Relaxed structures: Cmcm TiSi2(010) on Fm-3m ThGe(100)

8 cells of TiSi2(010) on 5 of ThGe(100), with [101] along [01-3]; the film is strained by −3.6% and −4.7% in the plane and +2.5% along its normal. The learned potential PET-MAD placed the film on the substrate, for up to three pairs of terminations. DFT then relaxed up to 6 Å on each side of the interface, with the rest of the substrate held and the rest of the film rigid, and the same atoms of each slab alone.

The interface (20 Ge, 64 Si, 20 Th and 32 Ti atoms), relaxed in r2SCAN+rVV10:
136
Lattice="4.2951 8.5902 0 -8.5902 4.2951 0 0 0 38.4" pbc="T T F"
Ge -8.583 4.295 7.314
Ge -4.288 4.295 7.314
Ge 0.007 4.295 7.314
Ge -4.288 8.59 7.314
Ge 0.007 8.59 7.314
Th -2.142 2.148 7.483
Th -6.438 6.444 7.483
Th -2.142 6.444 7.483
Th 2.153 6.444 7.483
Th -2.142 10.739 7.483
Th 0.002 0.004 10.433
Ge -2.15 2.153 10.415
Th -4.293 4.299 10.433
Th 0.002 4.299 10.433
Ge -6.445 6.448 10.415
Ge -2.15 6.448 10.415
Ge 2.146 6.448 10.415
Th -4.293 8.595 10.433
Th 0.002 8.595 10.433
Ge -2.149 10.743 10.415
Th -2.146 2.149 13.438
Ge -4.283 4.3 13.444
Th -6.455 6.444 13.401
Ge -4.294 8.591 13.352
Ge 4.287 8.589 13.444
Th -2.132 10.739 13.399
Ge 0.001 4.301 13.48
Th -2.136 6.447 13.469
Th 2.139 6.442 13.469
Ge 0.003 8.587 13.477
Ge -6.507 6.49 16.339
Th -4.294 8.587 16.265
Ge -2.081 10.687 16.33
Ge -2.144 2.144 16.487
Th -4.349 4.349 16.474
Th -0.012 4.312 16.532
Th 0.014 8.57 16.525
Th -4.238 12.824 16.472
Ge -2.152 6.44 16.588
Ge 2.154 6.44 16.585
Si -3.73 6.787 18.544
Si -4.868 10.377 18.546
Si -2.443 3.536 18.58
Si -6.806 5.751 18.606
Si 2.438 9.328 18.577
Si -1.79 11.408 18.601
Si 0.61 4.78 19.406
Si -0.62 8.083 19.397
Ti -1.616 5.844 19.604
Ti 1.606 7.02 19.602
Ti -5.817 7.965 19.612
Ti -2.782 9.194 19.614
Ti -0.413 2.57 19.718
Ti -4.719 4.728 19.733
Ti 0.406 10.293 19.716
Ti -3.876 12.432 19.733
Si -1.044 4.253 21.644
Si 2.156 5.361 21.608
Si -5.324 6.406 21.64
Si -2.164 7.503 21.609
Si -4.299 8.579 21.636
Si 1.036 8.609 21.643
Si -3.274 10.752 21.64
Si -0.005 1.061 21.724
Si -2.151 2.136 21.659
Si -4.298 3.211 21.723
Si 1.13 3.184 21.673
Si -6.446 4.284 21.665
Si -3.178 5.335 21.668
Si -0.004 6.432 21.663
Si 3.17 7.528 21.667
Si -1.138 9.678 21.672
Ti -2.677 3.747 23.726
Ti 0.544 4.822 23.68
Ti -6.969 5.892 23.726
Ti -3.757 6.969 23.701
Ti -0.551 8.041 23.68
Ti 2.669 9.116 23.725
Ti -4.84 10.19 23.701
Ti -1.629 11.266 23.726
Si -0.541 2.674 24.338
Si -4.836 4.821 24.338
Si -1.615 5.895 24.338
Si 1.607 6.969 24.338
Si -5.91 8.043 24.338
Si -2.688 9.117 24.338
Si 0.533 10.19 24.338
Si -3.762 12.338 24.338
Si -2.151 2.134 25.959
Si 1.07 3.207 25.959
Si -6.446 4.281 25.959
Si -3.225 5.355 25.959
Si -0.003 6.429 25.959
Si 3.218 7.503 25.959
Si -4.298 8.576 25.959
Si -1.077 9.65 25.959
Ti -0.003 1.059 26.569
Ti -4.298 3.206 26.569
Ti -1.077 4.28 26.569
Ti 2.145 5.354 26.569
Ti -5.372 6.428 26.569
Ti -2.15 7.502 26.569
Ti 1.071 8.575 26.569
Ti -3.224 10.723 26.569
Si -0.541 2.671 28.59
Si -2.688 3.746 28.586
Si -4.836 4.819 28.59
Si 0.534 4.82 28.586
Si -6.983 5.894 28.586
Si -1.614 5.892 28.59
Si -3.762 6.968 28.586
Si 1.607 6.966 28.59
Si -5.909 8.04 28.59
Si -0.54 8.041 28.586
Si -2.688 9.114 28.59
Si 2.681 9.115 28.586
Si -4.835 10.189 28.586
Si 0.533 10.188 28.59
Si -1.614 11.263 28.586
Si -3.762 12.335 28.59
Ti -2.153 2.134 30.564
Ti 1.068 3.208 30.564
Ti -6.448 4.282 30.564
Ti -3.227 5.356 30.564
Ti -0.006 6.429 30.564
Ti 3.216 7.503 30.564
Ti -4.301 8.577 30.564
Ti -1.08 9.651 30.564
Si -0.005 1.061 31.255
Si -4.3 3.208 31.255
Si -1.079 4.282 31.255
Si 2.142 5.356 31.255
Si -5.374 6.429 31.255
Si -2.153 7.503 31.255
Si 1.069 8.577 31.255
Si -3.227 10.725 31.255

The strained slab of Cmcm TiSi2(010) alone (64 Si and 32 Ti atoms), relaxed in r2SCAN+rVV10:
96
Lattice="4.2951 8.5902 0 -8.5902 4.2951 0 0 0 25.6" pbc="T T F"
Si -2.689 3.742 6.639
Si 0.533 4.816 6.641
Si -6.984 5.89 6.639
Si -3.762 6.964 6.641
Si -0.541 8.037 6.638
Si 2.68 9.111 6.641
Si -4.836 10.185 6.639
Si -1.615 11.259 6.641
Ti -0.541 2.668 7.34
Ti -4.836 4.816 7.34
Ti -1.615 5.89 7.34
Ti 1.606 6.963 7.34
Ti -5.91 8.037 7.34
Ti -2.688 9.111 7.34
Ti 0.532 10.185 7.34
Ti -3.762 12.332 7.34
Si -0.004 1.058 9.326
Si -2.152 2.131 9.327
Si -4.299 3.205 9.326
Si 1.07 3.205 9.327
Si -6.447 4.279 9.327
Si -1.078 4.279 9.326
Si -3.225 5.352 9.327
Si 2.143 5.353 9.326
Si -5.373 6.427 9.326
Si -0.004 6.426 9.327
Si -2.152 7.5 9.326
Si 3.217 7.5 9.327
Si -4.299 8.574 9.327
Si 1.07 8.574 9.326
Si -1.078 9.648 9.327
Si -3.225 10.722 9.326
Ti -2.688 3.742 11.352
Ti 0.533 4.816 11.352
Ti -6.983 5.889 11.352
Ti -3.762 6.963 11.352
Ti -0.541 8.037 11.352
Ti 2.681 9.111 11.352
Ti -4.836 10.184 11.352
Ti -1.614 11.258 11.352
Si -0.541 2.668 11.996
Si -4.836 4.816 11.996
Si -1.615 5.89 11.996
Si 1.607 6.964 11.996
Si -5.91 8.037 11.996
Si -2.688 9.111 11.996
Si 0.533 10.185 11.996
Si -3.762 12.332 11.996
Si -2.151 2.128 13.617
Si 1.07 3.202 13.617
Si -6.446 4.276 13.617
Si -3.225 5.349 13.617
Si -0.003 6.423 13.617
Si 3.218 7.497 13.617
Si -4.298 8.571 13.617
Si -1.077 9.645 13.617
Ti -0.003 1.053 14.228
Ti -4.298 3.201 14.228
Ti -1.077 4.275 14.228
Ti 2.145 5.348 14.228
Ti -5.372 6.422 14.228
Ti -2.15 7.496 14.228
Ti 1.071 8.57 14.228
Ti -3.224 10.717 14.228
Si -0.54 2.666 16.249
Si -2.688 3.741 16.244
Si -4.835 4.813 16.249
Si 0.534 4.815 16.244
Si -6.983 5.888 16.244
Si -1.614 5.887 16.249
Si -3.761 6.962 16.244
Si 1.607 6.961 16.249
Si -5.909 8.034 16.249
Si -0.54 8.036 16.244
Si -2.688 9.108 16.249
Si 2.681 9.11 16.244
Si -4.835 10.184 16.244
Si 0.533 10.182 16.249
Si -1.614 11.257 16.244
Si -3.762 12.33 16.249
Ti -2.153 2.129 18.223
Ti 1.068 3.203 18.223
Ti -6.448 4.276 18.223
Ti -3.227 5.35 18.223
Ti -0.006 6.424 18.223
Ti 3.216 7.498 18.223
Ti -4.301 8.572 18.223
Ti -1.079 9.645 18.223
Si -0.005 1.055 18.913
Si -4.3 3.203 18.913
Si -1.079 4.276 18.913
Si 2.142 5.35 18.913
Si -5.374 6.424 18.913
Si -2.153 7.498 18.913
Si 1.069 8.572 18.913
Si -3.226 10.719 18.913

The interface (20 Ge, 64 Si, 20 Th and 32 Ti atoms), relaxed in r2SCAN+rVV10:
136
Lattice="4.2951 8.5902 0 -8.5902 4.2951 0 0 0 38.4" pbc="T T F"
Ge -8.583 4.295 7.457
Ge -4.288 4.295 7.457
Ge 0.007 4.295 7.457
Ge -4.288 8.59 7.457
Ge 0.007 8.59 7.457
Th -2.142 2.148 7.625
Th -6.438 6.444 7.625
Th -2.142 6.444 7.625
Th 2.153 6.444 7.625
Th -2.142 10.739 7.625
Th 0.002 0.004 10.575
Ge -2.15 2.153 10.557
Th -4.293 4.299 10.575
Th 0.002 4.299 10.575
Ge -6.445 6.448 10.557
Ge -2.15 6.448 10.557
Ge 2.146 6.448 10.557
Th -4.293 8.595 10.575
Th 0.002 8.595 10.575
Ge -2.149 10.743 10.557
Th -2.148 2.155 13.5
Ge -0.01 0.021 13.552
Ge -4.282 4.289 13.551
Ge -0.014 4.29 13.554
Th -6.426 6.438 13.584
Th 2.138 6.439 13.58
Th -2.136 6.459 13.581
Ge -4.293 8.597 13.612
Ge 0.017 8.608 13.553
Th -2.156 10.757 13.583
Th 0.167 4.062 16.478
Th -4.053 4.442 16.471
Th 4.055 8.461 16.474
Th -0.159 8.844 16.476
Ge -6.429 6.216 16.705
Ge -1.909 6.436 16.724
Ge 1.915 6.465 16.718
Th -4.293 8.6 16.691
Ge -2.16 10.981 16.703
Ge -2.145 2.159 17.509
Si 0.004 6.457 18.436
Si -6.438 4.308 18.471
Ti -1.205 4.33 19.21
Ti 2.192 5.473 19.233
Ti -5.478 6.484 19.248
Ti -2.186 7.442 19.235
Ti 1.21 8.584 19.212
Ti -3.106 10.724 19.247
Ti 0.067 1.233 19.253
Ti -4.353 3.091 19.256
Si -4.293 8.604 19.614
Si 1.013 3.398 19.826
Si -3.343 5.336 19.783
Si 3.349 7.579 19.782
Si -1.007 9.517 19.825
Si -2.144 2.162 20.018
Si -5.068 4.748 21.171
Si -1.51 5.93 21.181
Si 1.517 6.984 21.181
Si -3.517 12.461 21.171
Si -5.855 8.137 21.361
Si -2.729 9.072 21.361
Si -0.525 2.746 21.509
Si 0.532 10.168 21.51
Ti -3.773 6.91 22.048
Ti -4.811 10.3 22.048
Ti -2.734 3.813 22.062
Ti 0.56 4.86 22.118
Ti -6.977 6.002 22.124
Ti -0.553 8.054 22.118
Ti 2.741 9.102 22.062
Ti -1.607 11.208 22.124
Si 0.015 1.097 24.093
Si -2.144 2.162 24.096
Si -4.304 3.228 24.093
Si 1.082 3.26 24.12
Si -6.439 4.31 24.094
Si -1.08 4.319 24.086
Si -3.231 5.371 24.091
Si 2.167 5.404 24.081
Si -5.363 6.458 24.09
Si 0.003 6.457 24.106
Si -2.161 7.511 24.081
Si 3.237 7.544 24.09
Si -4.292 8.605 24.072
Si 1.086 8.596 24.086
Si -1.075 9.655 24.12
Si -3.221 10.752 24.09
Ti -0.534 2.699 26.122
Ti -4.829 4.847 26.122
Ti -1.607 5.921 26.122
Ti 1.614 6.995 26.122
Ti -5.903 8.068 26.122
Ti -2.681 9.142 26.122
Ti 0.54 10.216 26.122
Ti -3.755 12.363 26.122
Si -2.682 3.773 26.79
Si 0.539 4.847 26.79
Si -6.978 5.921 26.79
Si -3.756 6.994 26.79
Si -0.535 8.068 26.79
Si 2.687 9.142 26.79
Si -4.83 10.216 26.79
Si -1.609 11.289 26.79
Si 0.002 1.085 28.434
Si -4.293 3.233 28.434
Si -1.072 4.307 28.434
Si 2.15 5.38 28.434
Si -5.367 6.454 28.434
Si -2.146 7.528 28.434
Si 1.076 8.602 28.434
Si -3.219 10.749 28.434
Ti -2.145 2.158 28.989
Ti 1.077 3.232 28.989
Ti -6.44 4.306 28.989
Ti -3.218 5.38 28.989
Ti 0.003 6.453 28.989
Ti 3.224 7.527 28.989
Ti -4.292 8.601 28.989
Ti -1.071 9.675 28.989
Si -0.537 2.696 31.06
Si -2.686 3.772 31.062
Si -4.832 4.844 31.06
Si 0.536 4.845 31.062
Si -6.981 5.919 31.062
Si -1.611 5.918 31.06
Si -3.759 6.993 31.062
Si 1.61 6.992 31.06
Si -5.906 8.065 31.06
Si -0.538 8.067 31.062
Si -2.685 9.139 31.06
Si 2.683 9.141 31.062
Si -4.833 10.214 31.062
Si 0.537 10.213 31.06
Si -1.612 11.288 31.062
Si -3.758 12.36 31.06

The strained slab of Cmcm TiSi2(010) alone (64 Si and 32 Ti atoms), relaxed in r2SCAN+rVV10:
96
Lattice="4.2951 8.5902 0 -8.5902 4.2951 0 0 0 25.92" pbc="T T F"
Si -2.144 2.166 6.812
Si -4.291 8.608 6.813
Si -6.439 4.313 6.868
Si 0.004 6.461 6.868
Ti -0.002 1.095 7.52
Ti -4.285 3.236 7.52
Ti -1.072 4.307 7.52
Ti 2.158 5.384 7.52
Ti -5.362 6.467 7.52
Ti -2.15 7.538 7.52
Ti 1.081 8.614 7.52
Ti -3.22 10.75 7.52
Si 1.078 3.239 8.174
Si -3.217 5.387 8.172
Si 3.225 7.534 8.172
Si -1.07 9.682 8.174
Si -0.765 2.625 9.447
Si -5.059 4.773 9.443
Si -1.376 6.001 9.443
Si 1.384 6.921 9.443
Si -5.67 8.149 9.447
Si -2.913 9.068 9.447
Si 0.773 10.296 9.447
Si -3.523 12.443 9.442
Ti -2.721 3.897 10.376
Ti 0.581 4.73 10.375
Ti -7.015 6.043 10.375
Ti -3.714 6.876 10.376
Ti -0.573 8.191 10.375
Ti 2.729 9.024 10.376
Ti -4.868 10.34 10.376
Ti -1.567 11.173 10.375
Si 0.004 1.092 12.371
Si -2.143 2.166 12.373
Si -4.291 3.239 12.371
Si 1.078 3.239 12.41
Si -6.438 4.313 12.373
Si -1.07 4.313 12.371
Si -3.217 5.387 12.411
Si 2.152 5.387 12.371
Si -5.365 6.46 12.371
Si 0.004 6.46 12.373
Si -2.143 7.534 12.371
Si 3.226 7.534 12.411
Si -4.291 8.608 12.373
Si 1.078 8.608 12.371
Si -1.069 9.682 12.41
Si -3.217 10.756 12.371
Ti -0.532 2.703 14.413
Ti -4.827 4.85 14.413
Ti -1.606 5.924 14.413
Ti 1.615 6.998 14.413
Ti -5.901 8.071 14.413
Ti -2.68 9.145 14.413
Ti 0.541 10.219 14.413
Ti -3.754 12.367 14.413
Si -2.681 3.776 15.082
Si 0.54 4.85 15.082
Si -6.976 5.924 15.082
Si -3.755 6.997 15.082
Si -0.533 8.071 15.082
Si 2.688 9.145 15.082
Si -4.829 10.219 15.082
Si -1.607 11.293 15.082
Si 0.003 1.089 16.725
Si -4.292 3.236 16.725
Si -1.071 4.31 16.725
Si 2.151 5.384 16.725
Si -5.366 6.457 16.725
Si -2.144 7.531 16.725
Si 1.077 8.605 16.725
Si -3.218 10.752 16.725
Ti -2.143 2.161 17.281
Ti 1.078 3.235 17.281
Ti -6.439 4.309 17.281
Ti -3.217 5.383 17.281
Ti 0.004 6.457 17.281
Ti 3.225 7.53 17.281
Ti -4.291 8.604 17.281
Ti -1.07 9.678 17.281
Si -0.536 2.7 19.351
Si -2.684 3.775 19.354
Si -4.831 4.847 19.351
Si 0.537 4.849 19.354
Si -6.979 5.922 19.354
Si -1.61 5.921 19.351
Si -3.758 6.996 19.354
Si 1.612 6.995 19.351
Si -5.905 8.068 19.351
Si -0.537 8.07 19.354
Si -2.683 9.142 19.351
Si 2.685 9.144 19.354
Si -4.832 10.217 19.354
Si 0.538 10.216 19.351
Si -1.61 11.291 19.354
Si -3.757 12.363 19.351

The interface (20 Ge, 64 Si, 20 Th and 32 Ti atoms), relaxed in r2SCAN+rVV10:
136
Lattice="4.2951 8.5902 0 -8.5902 4.2951 0 0 0 38.4" pbc="T T F"
Ge -8.583 4.295 7.524
Ge -4.288 4.295 7.524
Ge 0.007 4.295 7.524
Ge -4.288 8.59 7.524
Ge 0.007 8.59 7.524
Th -2.142 2.148 7.692
Th -6.438 6.444 7.692
Th -2.142 6.444 7.692
Th 2.153 6.444 7.692
Th -2.142 10.739 7.692
Th 0.002 0.004 10.642
Ge -2.15 2.153 10.624
Th -4.293 4.299 10.642
Th 0.002 4.299 10.642
Ge -6.445 6.448 10.624
Ge -2.15 6.448 10.624
Ge 2.146 6.448 10.624
Th -4.293 8.595 10.642
Th 0.002 8.595 10.642
Ge -2.149 10.743 10.624
Ge -4.311 4.295 13.64
Ge -0.026 4.296 13.601
Th -6.458 6.438 13.642
Ge -4.298 8.582 13.63
Ge -0.009 8.592 13.632
Ge 4.282 8.582 13.644
Th -2.161 2.138 13.652
Th -2.158 6.448 13.659
Th 2.133 6.436 13.656
Th -2.157 10.737 13.669
Ge -2.205 2.188 16.637
Th 0.02 4.258 16.572
Ge -6.502 6.487 16.626
Th -4.306 8.57 16.64
Ge -2.181 10.701 16.617
Th -4.331 4.341 16.659
Ge -2.12 6.365 16.702
Ge 2.164 6.351 16.655
Th 0.025 8.453 16.683
Th 4.175 8.634 16.704
Si -1.37 2.085 19.052
Si -2.488 5.248 19.097
Si 0.68 6.386 19.073
Si -6.797 7.395 19.101
Si -2.506 10.622 19.064
Si -4.636 6.323 19.196
Si -1.485 7.458 19.177
Si 1.84 8.51 19.173
Si -5.734 9.568 19.197
Si -3.572 3.127 19.308
Si -5.711 4.191 19.351
Si -0.335 4.211 19.442
Si -7.835 5.263 19.407
Si -0.351 9.59 19.377
Si -4.612 11.699 19.376
Si -3.591 8.499 19.47
Ti 2.313 6.86 21.237
Ti -2.994 1.53 21.278
Ti -0.918 5.848 21.289
Ti -5.229 7.941 21.327
Ti 0.195 2.586 21.358
Ti -4.098 4.76 21.368
Ti -1.954 9.046 21.355
Ti -3.021 12.232 21.359
Si 0.195 7.969 21.935
Si 3.414 9.014 21.944
Si -5.155 2.59 21.976
Si -1.952 3.68 21.953
Si 1.234 4.751 21.961
Si -6.261 5.797 21.979
Si -3.051 6.908 21.981
Si -4.129 10.093 21.978
Si -3.561 3.13 23.58
Si -0.356 4.203 23.581
Si -7.877 5.275 23.583
Si -4.651 6.348 23.588
Si -1.418 7.423 23.572
Si 1.797 8.494 23.567
Si -5.734 9.57 23.585
Si -2.5 10.643 23.583
Ti -1.427 2.054 24.235
Ti -5.722 4.201 24.235
Ti -2.501 5.275 24.235
Ti 0.721 6.349 24.235
Ti -6.796 7.422 24.235
Ti -3.575 8.496 24.235
Ti -0.353 9.57 24.235
Ti -4.648 11.717 24.235
Si 0.183 2.591 26.246
Si -1.965 3.666 26.232
Si -4.112 4.739 26.246
Si 1.257 4.739 26.232
Si -6.26 5.813 26.232
Si -0.891 5.813 26.246
Si -3.038 6.887 26.232
Si 2.33 6.886 26.246
Si -5.186 7.96 26.246
Si 0.183 7.961 26.232
Si -1.965 9.034 26.246
Si 3.404 9.034 26.232
Si -4.112 10.108 26.232
Si 1.257 10.108 26.246
Si -0.891 11.182 26.232
Si -3.039 12.255 26.246
Ti -3.574 3.128 28.204
Ti -0.352 4.202 28.204
Ti -7.869 5.276 28.204
Ti -4.647 6.35 28.204
Ti -1.426 7.424 28.204
Ti 1.795 8.497 28.204
Ti -5.721 9.571 28.204
Ti -2.5 10.645 28.204
Si -1.426 2.055 28.97
Si -5.721 4.202 28.97
Si -2.5 5.276 28.97
Si 0.721 6.35 28.97
Si -6.795 7.424 28.97
Si -3.574 8.497 28.97
Si -0.352 9.571 28.97
Si -4.647 11.719 28.97
Si -3.036 1.517 30.707
Si 0.185 2.591 30.707
Si -7.331 3.665 30.707
Si -4.11 4.738 30.707
Si -0.889 5.812 30.707
Si 2.333 6.886 30.707
Si -5.184 7.96 30.707
Si -1.962 9.034 30.707
Ti -1.964 3.664 30.966
Ti 1.258 4.738 30.966
Ti -6.259 5.811 30.966
Ti -3.037 6.885 30.966
Ti 0.184 7.959 30.966
Ti 3.405 9.033 30.966
Ti -4.111 10.107 30.966
Ti -0.89 11.18 30.966

The strained slab of Cmcm TiSi2(010) alone (64 Si and 32 Ti atoms), relaxed in r2SCAN+rVV10:
96
Lattice="4.2951 8.5902 0 -8.5902 4.2951 0 0 0 25.6" pbc="T T F"
Si -1.454 2.038 6.931
Si -3.602 3.112 6.886
Si -5.749 4.186 6.931
Si -0.38 4.185 6.886
Si -7.897 5.259 6.886
Si -2.528 5.259 6.931
Si -4.676 6.333 6.886
Si 0.693 6.333 6.931
Si -6.823 7.407 6.931
Si -1.454 7.407 6.886
Si -3.602 8.481 6.931
Si 1.767 8.481 6.886
Si -5.749 9.554 6.886
Si -0.38 9.555 6.931
Si -2.528 10.628 6.886
Si -4.676 11.702 6.931
Ti 0.157 2.575 9.075
Ti -4.139 4.723 9.075
Ti -0.917 5.796 9.075
Ti 2.304 6.87 9.075
Ti -5.212 7.944 9.075
Ti -1.991 9.018 9.075
Ti 1.23 10.091 9.075
Ti -3.065 12.239 9.075
Si -1.991 3.649 9.531
Si 1.23 4.723 9.531
Si -6.286 5.796 9.531
Si -3.065 6.87 9.531
Si 0.156 7.944 9.531
Si 3.378 9.018 9.531
Si -4.139 10.091 9.531
Si -0.917 11.165 9.531
Si -3.601 3.112 11.198
Si -0.38 4.186 11.198
Si -7.896 5.26 11.198
Si -4.675 6.334 11.198
Si -1.453 7.407 11.198
Si 1.768 8.481 11.198
Si -5.748 9.555 11.198
Si -2.527 10.629 11.198
Ti -1.453 2.038 11.902
Ti -5.749 4.186 11.902
Ti -2.527 5.26 11.902
Ti 0.694 6.334 11.902
Ti -6.822 7.407 11.902
Ti -3.601 8.481 11.902
Ti -0.38 9.555 11.902
Ti -4.675 11.703 11.902
Si 0.156 2.576 13.914
Si -1.991 3.651 13.9
Si -4.139 4.724 13.914
Si 1.23 4.724 13.9
Si -6.286 5.798 13.9
Si -0.917 5.798 13.914
Si -3.065 6.872 13.9
Si 2.304 6.871 13.914
Si -5.212 7.945 13.914
Si 0.156 7.946 13.9
Si -1.991 9.019 13.914
Si 3.378 9.019 13.9
Si -4.139 10.093 13.9
Si 1.23 10.093 13.914
Si -0.917 11.167 13.9
Si -3.065 12.24 13.914
Ti -3.6 3.114 15.871
Ti -0.379 4.187 15.871
Ti -7.895 5.261 15.871
Ti -4.674 6.335 15.871
Ti -1.452 7.409 15.871
Ti 1.769 8.482 15.871
Ti -5.747 9.556 15.871
Ti -2.526 10.63 15.871
Si -1.453 2.04 16.637
Si -5.748 4.187 16.637
Si -2.526 5.261 16.637
Si 0.695 6.335 16.637
Si -6.822 7.409 16.637
Si -3.6 8.482 16.637
Si -0.379 9.556 16.637
Si -4.674 11.704 16.637
Si 0.159 2.576 18.374
Si -4.136 4.723 18.374
Si -0.915 5.797 18.374
Si 2.306 6.871 18.374
Si -5.21 7.945 18.374
Si -1.989 9.018 18.374
Si 1.232 10.092 18.374
Si -3.063 12.24 18.374
Ti -1.99 3.649 18.633
Ti 1.231 4.723 18.633
Ti -6.285 5.796 18.633
Ti -3.064 6.87 18.633
Ti 0.158 7.944 18.633
Ti 3.379 9.018 18.633
Ti -4.138 10.091 18.633
Ti -0.916 11.165 18.633
